Relaxed structures from a DFT study of the etch step (*O)2Si(OH)2 + SF4(g) → (*O)2SiF(OH) + SF3(OH)(g) (SF4 replacing OH) on α-quartz SiO2(0001) with 9.7 geminal silanols per nm²

They can include metastable forms and reference structures, such as a clean host or a free molecule. Learned potentials proposed many of the starting structures, and made any amorphous part.

A slab (F4H28O84SSi35), relaxed in r2SCAN+rVV10 with the first 56 atoms held:
152
Lattice="12.8783 0 0 -6.4392 11.153 0 0 0 27.5" pbc="T T F"
O 4.898 0.035 6
H 0.004 0.703 6.009
O 0.299 1.628 6
H 8.283 2.296 6.009
O 8.578 3.221 6
H 3.683 3.89 6.009
O 3.978 4.815 6
H -0.916 5.483 6.009
O -0.621 6.408 6
H 7.363 7.076 6.009
O 7.658 8.001 6
H 2.764 8.669 6.009
O 3.058 9.595 6
H -1.836 10.263 6.009
H 6.634 0.006 6.192
H 2.035 1.599 6.192
H 10.314 3.192 6.192
H 5.714 4.786 6.192
H 1.115 6.379 6.192
H -3.484 7.972 6.192
H 4.794 9.565 6.192
O 7.541 0.274 6.441
O 2.942 1.867 6.441
O -1.658 3.46 6.441
O 6.621 5.053 6.441
O 2.022 6.647 6.441
O -2.578 8.24 6.441
O 5.701 9.833 6.441
Si 4.106 0.968 7.098
Si -0.493 2.562 7.098
Si 7.786 4.155 7.098
Si 3.187 5.748 7.098
Si -1.413 7.341 7.098
Si 6.866 8.935 7.098
Si 2.267 10.528 7.098
O 9.677 0.513 7.697
O 5.077 2.107 7.697
O 0.478 3.7 7.697
O 8.757 5.293 7.697
O 4.157 6.887 7.697
O -0.442 8.48 7.697
O -5.042 10.073 7.697
O -0.869 1.538 8.291
O 7.41 3.131 8.291
O 2.81 4.724 8.291
O -1.789 6.317 8.291
O 6.49 7.911 8.291
O 1.891 9.504 8.291
O -2.709 11.097 8.291
Si 10.744 0.739 8.89
Si 6.144 2.333 8.89
Si 1.545 3.926 8.89
Si -3.054 5.519 8.89
Si 5.225 7.113 8.89
Si 0.625 8.706 8.89
Si -3.974 10.299 8.89
O 6.608 0.912 9.491
O 2.022 2.515 9.504
O 10.29 4.096 9.482
O 5.698 5.692 9.481
O 1.094 7.286 9.484
O -3.493 8.885 9.492
O 4.794 10.469 9.463
O 10.069 1.567 10.098
O 5.464 3.167 10.094
O 0.858 4.77 10.091
O 9.158 6.36 10.1
O 4.532 7.941 10.087
O -0.053 9.538 10.098
O -4.658 11.137 10.089
Si 1.745 1.472 10.709
Si 10.023 3.064 10.696
Si 5.425 4.661 10.693
Si 0.827 6.262 10.705
Si -3.763 7.854 10.707
Si 4.491 9.441 10.67
Si -0.106 11.032 10.704
O 3.028 9.678 11.302
O 4.878 0.071 11.377
O 0.287 1.681 11.374
O 8.564 3.258 11.361
O 3.974 4.868 11.371
O -0.607 6.497 11.412
O 7.654 8.062 11.367
O 7.466 0.119 11.833
O 2.879 1.686 11.843
O -1.714 3.309 11.815
O 6.57 4.898 11.809
O 1.981 6.501 11.812
O -2.63 8.096 11.839
O 5.61 9.659 11.813
Si 2.349 10.59 12.45
Si 4.168 0.983 12.51
Si -0.418 2.623 12.483
Si 7.861 4.202 12.47
Si 3.272 5.813 12.48
Si -1.331 7.426 12.525
Si 6.921 8.997 12.465
O 9.855 0.532 12.959
O 5.239 2.068 13.033
O 0.658 3.712 12.988
O 8.946 5.284 12.966
O 4.346 6.903 12.986
O -4.922 10.129 12.952
O -0.287 8.523 13.081
O 1.956 9.71 13.741
O 3.709 0.123 13.802
O -0.879 1.8 13.795
O 7.401 3.38 13.781
O 2.818 4.986 13.791
O -1.807 6.577 13.816
O 6.503 8.165 13.787
Si 10.748 0.889 14.266
Si 6.169 2.466 14.298
Si 1.574 4.075 14.277
Si -3.048 5.649 14.275
Si 5.259 7.255 14.279
Si 0.72 8.843 14.316
Si -4.045 10.461 14.272
O 6.944 1.25 15.027
O 2.319 2.836 14.997
O -2.309 4.41 15.004
O 6.007 5.998 14.975
O 1.432 7.559 14.992
H -3.859 8.243 15.028
O 5.05 10.793 14.981
O -3.522 9.163 15.08
O 1.515 0.29 15.24
H 6.581 0.363 15.237
H 1.905 1.962 15.17
H 10.165 3.535 15.178
H 5.595 5.133 15.172
H 7.909 6.298 15.237
H 1.013 6.689 15.163
H 4.645 9.926 15.179
H 0.567 0.077 15.304
H 8.86 1.586 15.264
O 9.817 1.782 15.268
H 4.292 3.187 15.288
O 5.248 3.377 15.299
H -0.308 4.781 15.281
O 0.646 4.974 15.283
O 8.858 6.529 15.258
H 3.39 7.929 15.306
O 4.342 8.138 15.303
O -0.025 9.805 15.398
H -0.589 9.4 16.08
F -1.48 8.606 17.338
F -2.678 10.523 17.332
S -3.132 9.07 17.681
F -4.606 9.677 18.08
F -2.735 9.068 19.192

A slab (F4H28O84SSi35), relaxed in r2SCAN+rVV10 with the first 56 atoms held:
152
Lattice="12.8783 0 0 -6.4392 11.153 0 0 0 27.5" pbc="T T F"
O 4.898 0.035 6
H 0.004 0.703 6.009
O 0.299 1.628 6
H 8.283 2.296 6.009
O 8.578 3.221 6
H 3.683 3.89 6.009
O 3.978 4.815 6
H -0.916 5.483 6.009
O -0.621 6.408 6
H 7.363 7.076 6.009
O 7.658 8.001 6
H 2.764 8.669 6.009
O 3.058 9.595 6
H -1.836 10.263 6.009
H 6.634 0.006 6.192
H 2.035 1.599 6.192
H 10.314 3.192 6.192
H 5.714 4.786 6.192
H 1.115 6.379 6.192
H -3.484 7.972 6.192
H 4.794 9.565 6.192
O 7.541 0.274 6.441
O 2.942 1.867 6.441
O -1.658 3.46 6.441
O 6.621 5.053 6.441
O 2.022 6.647 6.441
O -2.578 8.24 6.441
O 5.701 9.833 6.441
Si 4.106 0.968 7.098
Si -0.493 2.562 7.098
Si 7.786 4.155 7.098
Si 3.187 5.748 7.098
Si -1.413 7.341 7.098
Si 6.866 8.935 7.098
Si 2.267 10.528 7.098
O 9.677 0.513 7.697
O 5.077 2.107 7.697
O 0.478 3.7 7.697
O 8.757 5.293 7.697
O 4.157 6.887 7.697
O -0.442 8.48 7.697
O -5.042 10.073 7.697
O -0.869 1.538 8.291
O 7.41 3.131 8.291
O 2.81 4.724 8.291
O -1.789 6.317 8.291
O 6.49 7.911 8.291
O 1.891 9.504 8.291
O -2.709 11.097 8.291
Si 10.744 0.739 8.89
Si 6.144 2.333 8.89
Si 1.545 3.926 8.89
Si -3.054 5.519 8.89
Si 5.225 7.113 8.89
Si 0.625 8.706 8.89
Si -3.974 10.299 8.89
O 6.611 0.911 9.486
O 2.019 2.509 9.491
O 10.293 4.098 9.485
O 5.694 5.692 9.484
O 1.104 7.285 9.477
O -3.503 8.88 9.485
O 4.783 10.472 9.479
O 10.067 1.572 10.096
O 5.463 3.167 10.094
O 0.866 4.762 10.094
O 9.149 6.356 10.096
O 4.548 7.947 10.095
O -0.052 9.538 10.097
O -4.654 11.136 10.094
Si 1.749 1.475 10.705
Si 10.025 3.066 10.699
Si 5.423 4.661 10.698
Si 0.83 6.258 10.693
Si -3.769 7.85 10.701
Si 4.51 9.443 10.694
Si -0.094 11.033 10.701
O 4.895 0.08 11.383
O 0.3 1.69 11.387
O 8.569 3.266 11.371
O 3.972 4.869 11.377
O -0.623 6.474 11.361
O 7.657 8.055 11.379
O 3.057 9.656 11.364
O 7.489 0.12 11.818
O 2.892 1.702 11.826
O -1.712 3.307 11.818
O 6.568 4.897 11.814
O 1.971 6.497 11.813
O -2.626 8.093 11.819
O 5.651 9.68 11.815
Si 4.187 1.018 12.495
Si -0.413 2.633 12.492
Si 7.864 4.211 12.479
Si 3.266 5.815 12.484
Si -1.329 7.403 12.48
Si 6.946 8.997 12.485
Si 2.353 10.594 12.476
O 9.859 0.538 12.981
O 5.257 2.111 13.001
O 0.647 3.735 13.001
O 8.939 5.301 12.977
O 4.337 6.91 12.984
O -0.262 8.492 13.003
O -4.862 10.089 12.994
O 3.736 0.187 13.809
O -0.868 1.805 13.804
O 7.412 3.392 13.796
O 2.814 4.994 13.799
O -1.785 6.555 13.773
O 6.493 8.173 13.8
O 1.912 9.757 13.786
Si 10.76 0.896 14.281
Si 6.167 2.487 14.29
Si 1.563 4.093 14.293
Si -3.035 5.666 14.273
Si 5.242 7.267 14.282
Si 0.661 8.862 14.285
Si -3.968 10.457 14.295
O 6.912 1.25 15.017
O 2.309 2.841 14.996
O -2.32 4.426 15.023
O 5.988 6.017 14.99
O 1.402 7.621 15.009
O 5.061 10.8 14.995
H -3.668 8.308 15.122
O -3.275 9.205 15.057
H 6.517 0.368 15.183
H 1.897 1.973 15.183
H 10.154 3.551 15.186
H 5.581 5.147 15.179
H 7.939 6.378 15.22
H 0.972 6.774 15.24
H 4.652 9.932 15.184
H 0.597 0.029 15.286
O 1.55 0.23 15.28
H 8.874 1.592 15.279
O 9.828 1.79 15.285
H 4.284 3.199 15.279
O 5.239 3.393 15.288
H -0.302 4.816 15.323
O 0.655 4.991 15.312
O 8.893 6.578 15.253
H 3.364 7.965 15.287
O 4.318 8.162 15.291
H -1.189 9.572 15.316
O -0.247 9.801 15.272
F -1.334 7.222 16.568
S -2.35 7.715 17.835
F -1.502 9.022 17.903
F -1.519 6.771 18.758
F -3.157 8.234 19.181

A slab (F4H28O84SSi35), relaxed in r2SCAN+rVV10 with the first 56 atoms held:
152
Lattice="12.8783 0 0 -6.4392 11.153 0 0 0 27.5" pbc="T T F"
O 4.898 0.035 6
H 0.004 0.703 6.009
O 0.299 1.628 6
H 8.283 2.296 6.009
O 8.578 3.221 6
H 3.683 3.89 6.009
O 3.978 4.815 6
H -0.916 5.483 6.009
O -0.621 6.408 6
H 7.363 7.076 6.009
O 7.658 8.001 6
H 2.764 8.669 6.009
O 3.058 9.595 6
H -1.836 10.263 6.009
H 6.634 0.006 6.192
H 2.035 1.599 6.192
H 10.314 3.192 6.192
H 5.714 4.786 6.192
H 1.115 6.379 6.192
H -3.484 7.972 6.192
H 4.794 9.565 6.192
O 7.541 0.274 6.441
O 2.942 1.867 6.441
O -1.658 3.46 6.441
O 6.621 5.053 6.441
O 2.022 6.647 6.441
O -2.578 8.24 6.441
O 5.701 9.833 6.441
Si 4.106 0.968 7.098
Si -0.493 2.562 7.098
Si 7.786 4.155 7.098
Si 3.187 5.748 7.098
Si -1.413 7.341 7.098
Si 6.866 8.935 7.098
Si 2.267 10.528 7.098
O 9.677 0.513 7.697
O 5.077 2.107 7.697
O 0.478 3.7 7.697
O 8.757 5.293 7.697
O 4.157 6.887 7.697
O -0.442 8.48 7.697
O -5.042 10.073 7.697
O -0.869 1.538 8.291
O 7.41 3.131 8.291
O 2.81 4.724 8.291
O -1.789 6.317 8.291
O 6.49 7.911 8.291
O 1.891 9.504 8.291
O -2.709 11.097 8.291
Si 10.744 0.739 8.89
Si 6.144 2.333 8.89
Si 1.545 3.926 8.89
Si -3.054 5.519 8.89
Si 5.225 7.113 8.89
Si 0.625 8.706 8.89
Si -3.974 10.299 8.89
O 6.611 0.913 9.49
O 2.027 2.507 9.478
O 10.293 4.097 9.479
O 5.7 5.694 9.486
O 1.097 7.285 9.483
O -3.502 8.88 9.486
O 4.776 10.472 9.485
O 10.067 1.574 10.097
O 5.468 3.169 10.095
O 0.868 4.759 10.096
O 9.147 6.353 10.096
O 4.546 7.948 10.095
O -0.054 9.54 10.095
O -4.653 11.135 10.094
Si 1.751 1.478 10.693
Si 10.026 3.07 10.697
Si 5.431 4.663 10.7
Si 0.828 6.254 10.698
Si -3.77 7.847 10.699
Si 4.506 9.442 10.699
Si -0.096 11.032 10.703
O 4.893 0.081 11.386
O 0.299 1.7 11.361
O 8.575 3.275 11.376
O 3.978 4.871 11.375
O -0.625 6.461 11.373
O 7.655 8.054 11.374
O 3.056 9.649 11.379
O 7.488 0.115 11.821
O 2.891 1.71 11.816
O -1.708 3.317 11.811
O 6.573 4.899 11.82
O 1.972 6.493 11.815
O -2.629 8.082 11.82
O 5.651 9.678 11.818
Si 4.184 1.028 12.491
Si -0.41 2.634 12.474
Si 7.87 4.215 12.488
Si 3.269 5.813 12.482
Si -1.331 7.4 12.485
Si 6.948 8.995 12.482
Si 2.346 10.588 12.489
O 9.85 0.53 12.999
O 5.256 2.121 12.992
O 0.652 3.728 12.994
O 8.941 5.306 12.998
O 4.339 6.91 12.986
O -0.262 8.496 12.988
O -4.86 10.09 12.987
O 3.726 0.208 13.808
O -0.861 1.783 13.768
O 7.417 3.385 13.799
O 2.82 4.987 13.796
O -1.777 6.572 13.798
O 6.5 8.17 13.798
O 1.897 9.757 13.8
Si 10.771 0.897 14.284
Si 6.167 2.481 14.285
Si 1.573 4.078 14.283
Si -3.022 5.663 14.29
Si 5.248 7.265 14.281
Si 0.647 8.851 14.284
Si -3.953 10.438 14.286
O 6.907 1.232 14.999
O 2.33 2.815 14.959
O -2.282 4.419 15.008
O 5.983 6.016 14.998
O 1.386 7.603 14.998
O -3.2 9.194 14.993
O 5.073 10.799 15.003
H 6.5 0.363 15.184
H 1.878 1.985 15.195
H 10.195 3.55 15.209
H 5.575 5.146 15.181
H 0.98 6.733 15.187
H -3.605 8.322 15.181
H 4.669 9.923 15.166
H -5.867 11.139 15.19
O 1.529 0.141 15.307
H 8.889 1.598 15.268
O 9.845 1.785 15.299
H 4.288 3.183 15.276
O 5.242 3.38 15.291
O 0.67 4.975 15.307
H 7.979 6.373 15.289
O 8.932 6.569 15.294
H 3.372 7.975 15.281
O 4.326 8.172 15.284
H -1.232 9.554 15.282
O -0.278 9.752 15.29
H -0.271 4.734 15.37
F -0.243 2.237 16.548
S 0.107 1.195 17.842
F 1.484 1.918 17.944
F -0.784 2.123 18.724
F 0.505 0.361 19.21

A slab (F4H28O84SSi35), relaxed in r2SCAN+rVV10 with the first 56 atoms held:
152
Lattice="12.8783 0 0 -6.4392 11.153 0 0 0 27.5" pbc="T T F"
O 4.898 0.035 6
H 0.004 0.703 6.009
O 0.299 1.628 6
H 8.283 2.296 6.009
O 8.578 3.221 6
H 3.683 3.89 6.009
O 3.978 4.815 6
H -0.916 5.483 6.009
O -0.621 6.408 6
H 7.363 7.076 6.009
O 7.658 8.001 6
H 2.764 8.669 6.009
O 3.058 9.595 6
H -1.836 10.263 6.009
H 6.634 0.006 6.192
H 2.035 1.599 6.192
H 10.314 3.192 6.192
H 5.714 4.786 6.192
H 1.115 6.379 6.192
H -3.484 7.972 6.192
H 4.794 9.565 6.192
O 7.541 0.274 6.441
O 2.942 1.867 6.441
O -1.658 3.46 6.441
O 6.621 5.053 6.441
O 2.022 6.647 6.441
O -2.578 8.24 6.441
O 5.701 9.833 6.441
Si 4.106 0.968 7.098
Si -0.493 2.562 7.098
Si 7.786 4.155 7.098
Si 3.187 5.748 7.098
Si -1.413 7.341 7.098
Si 6.866 8.935 7.098
Si 2.267 10.528 7.098
O 9.677 0.513 7.697
O 5.077 2.107 7.697
O 0.478 3.7 7.697
O 8.757 5.293 7.697
O 4.157 6.887 7.697
O -0.442 8.48 7.697
O -5.042 10.073 7.697
O -0.869 1.538 8.291
O 7.41 3.131 8.291
O 2.81 4.724 8.291
O -1.789 6.317 8.291
O 6.49 7.911 8.291
O 1.891 9.504 8.291
O -2.709 11.097 8.291
Si 10.744 0.739 8.89
Si 6.144 2.333 8.89
Si 1.545 3.926 8.89
Si -3.054 5.519 8.89
Si 5.225 7.113 8.89
Si 0.625 8.706 8.89
Si -3.974 10.299 8.89
O 6.613 0.913 9.488
O 2.016 2.505 9.483
O 10.295 4.099 9.484
O 5.697 5.693 9.486
O 1.101 7.288 9.487
O -3.493 8.88 9.479
O 4.776 10.472 9.483
O 10.063 1.575 10.094
O 5.467 3.169 10.095
O 0.867 4.761 10.095
O 9.148 6.354 10.095
O 4.546 7.947 10.095
O -0.055 9.541 10.094
O -4.652 11.132 10.096
Si 1.747 1.474 10.697
Si 10.024 3.069 10.699
Si 5.427 4.663 10.701
Si 0.828 6.255 10.699
Si -3.769 7.85 10.693
Si 4.505 9.442 10.698
Si -0.096 11.033 10.701
O 4.892 0.085 11.382
O 0.295 1.681 11.374
O 8.576 3.284 11.381
O 3.976 4.872 11.379
O -0.628 6.465 11.368
O 7.652 8.064 11.352
O 3.052 9.649 11.372
O 7.487 0.117 11.819
O 2.89 1.714 11.815
O -1.711 3.304 11.817
O 6.569 4.901 11.821
O 1.965 6.485 11.825
O -2.633 8.084 11.819
O 5.647 9.682 11.817
Si 4.183 1.031 12.487
Si -0.413 2.624 12.482
Si 7.866 4.223 12.492
Si 3.265 5.807 12.493
Si -1.333 7.403 12.482
Si 6.946 8.99 12.472
Si 2.346 10.588 12.483
O 9.857 0.529 12.987
O 5.256 2.121 12.993
O 0.655 3.719 12.986
O 8.928 5.322 13.004
O 4.324 6.905 13.007
O -0.263 8.499 12.983
O -4.863 10.084 12.985
O 3.721 0.21 13.802
O -0.859 1.793 13.796
O 7.416 3.386 13.8
O 2.817 4.968 13.801
O -1.774 6.569 13.793
O 6.503 8.143 13.769
O 1.899 9.759 13.796
Si 10.77 0.884 14.278
Si 6.17 2.478 14.285
Si 1.562 4.071 14.283
Si -3.024 5.67 14.29
Si 5.255 7.26 14.29
Si 0.647 8.854 14.279
Si -3.952 10.432 14.28
O 6.914 1.227 14.992
O 2.296 2.813 14.992
O -2.276 4.409 14.979
O 5.976 6.006 15.007
O 1.386 7.604 14.991
O -3.182 9.198 14.984
O 5.083 10.787 14.982
H 4.686 9.905 15.148
H 6.505 0.358 15.181
H 1.875 1.957 15.194
H 10.185 3.55 15.186
H 5.564 5.139 15.19
H 0.977 6.737 15.183
H -3.607 8.353 15.235
H -5.869 11.144 15.174
O 1.528 0.136 15.304
H 8.893 1.578 15.287
O 9.848 1.769 15.298
H 4.291 3.171 15.29
O 5.244 3.368 15.298
H -0.315 4.773 15.283
O 0.64 4.967 15.293
O 8.966 6.566 15.324
H 3.383 7.994 15.27
O 4.337 8.184 15.288
H -1.231 9.557 15.277
O -0.277 9.754 15.285
H 8.008 6.403 15.357
F 7.153 8.554 16.581
S 7.011 9.779 17.746
F -4.325 9.661 17.94
F 6.511 8.678 18.733
F -5.885 10.851 19.006
